Relaxed structures from a DFT study of a free-standing 1.05 nm thick (110) film of RhAl (Pm-3m); 5 atomic layers, with 8 H atoms/nm² adsorbed in an ordered layer on the top face

They can include metastable forms, forms that only their symmetry keeps from distorting, and reference structures, such as a clean host or a free molecule. Many lattices were held, and may come from another functional.

A film (5 Al, 1 H and 5 Rh atoms), relaxed in PBEsol:
11
Lattice="2.9774 0 0 0 4.2107 0 0 0 23.4" pbc="T T F"
Al 1.496 2.114 7.351
Rh 0.008 0.009 7.537
Al 1.496 0.012 9.531
Rh 0.008 2.117 9.563
Rh 0.007 0.017 11.648
Al 1.496 2.119 11.617
Rh 0.006 2.166 13.666
Al 1.493 0.031 13.805
H 2.975 1.565 15.24
Rh 0.002 4.206 15.858
Al 1.488 2.163 16.398

A film (5 Al, 1 H and 5 Rh atoms), relaxed in PBEsol:
11
Lattice="2.9774 0 0 0 4.2107 0 0 0 23.4" pbc="T T F"
Al 1.501 2.113 7.399
Rh 0.012 0.007 7.572
Al 1.5 0.007 9.559
Rh 0.011 2.112 9.613
Rh 0.01 0.005 11.674
Al 1.499 2.11 11.679
Rh 0.01 2.105 13.75
Al 1.496 4.21 13.785
Rh 2.976 0.001 15.822
Al 1.491 2.106 16.001
H 2.946 4.199 17.416

A film (5 Al, 1 H and 5 Rh atoms), relaxed in PBEsol:
11
Lattice="2.9774 0 0 0 4.2107 0 0 0 23.4" pbc="T T F"
Al 1.5 2.113 7.367
Rh 0.011 0.007 7.541
Al 1.498 0.006 9.529
Rh 0.01 2.112 9.58
Al 1.494 2.109 11.637
Rh 0.005 0.005 11.65
Rh 0.003 2.108 13.724
Al 1.491 0.003 13.753
Rh 2.975 0.006 15.837
Al 1.488 2.109 15.884
H 1.488 4.186 16.898

A film (5 Al, 1 H and 5 Rh atoms), relaxed in PBEsol:
11
Lattice="2.9774 0 0 0 4.2107 0 0 0 23.4" pbc="T T F"
Al 1.496 2.268 7.449
Rh 0.008 0.164 7.622
Al 1.496 0.169 9.609
Rh 0.008 2.275 9.66
Rh 0.008 0.174 11.729
Al 1.496 2.28 11.717
Al 1.496 0.178 13.83
Rh 0.008 2.282 13.801
Rh 0.008 0.149 15.91
Al 1.496 2.274 15.959
H 1.496 0.444 16.949

A film (5 Al, 1 H and 5 Rh atoms), relaxed in r2SCAN:
11
Lattice="2.9774 0 0 0 4.2107 0 0 0 23.4" pbc="T T F"
Al 1.496 2.279 7.434
Rh 0.008 0.174 7.6
Al 1.496 0.172 9.595
Rh 0.008 2.277 9.65
Rh 0.008 0.168 11.728
Al 1.496 2.273 11.715
Al 1.496 0.162 13.844
Rh 0.008 2.267 13.809
Rh 0.008 0.123 15.931
Al 1.496 2.254 15.967
H 1.496 0.511 16.96

A film (5 Al, 1 H and 5 Rh atoms), relaxed in PBEsol:
11
Lattice="2.9774 0 0 0 4.2107 0 0 0 23.4" pbc="T T F"
Al 1.56 2.121 7.389
Rh 0.071 0.016 7.561
Al 1.56 0.017 9.548
Rh 0.071 2.123 9.601
Rh 0.071 0.017 11.663
Al 1.56 2.119 11.667
Rh 0.071 2.129 13.739
Al 1.56 0.017 13.776
Rh 0.071 4.149 15.792
Al 1.56 2.045 15.973
H 0.071 0.712 17.221

A film (5 Al, 1 H and 5 Rh atoms), relaxed in r2SCAN:
11
Lattice="2.9774 0 0 0 4.2107 0 0 0 23.4" pbc="T T F"
Al 1.56 2.121 7.391
Rh 0.071 0.016 7.544
Al 1.56 0.017 9.537
Rh 0.071 2.123 9.595
Rh 0.071 0.017 11.66
Al 1.56 2.12 11.666
Rh 0.071 2.127 13.74
Al 1.56 0.014 13.786
Rh 0.071 4.146 15.809
Al 1.56 2.042 15.975
H 0.071 0.721 17.227
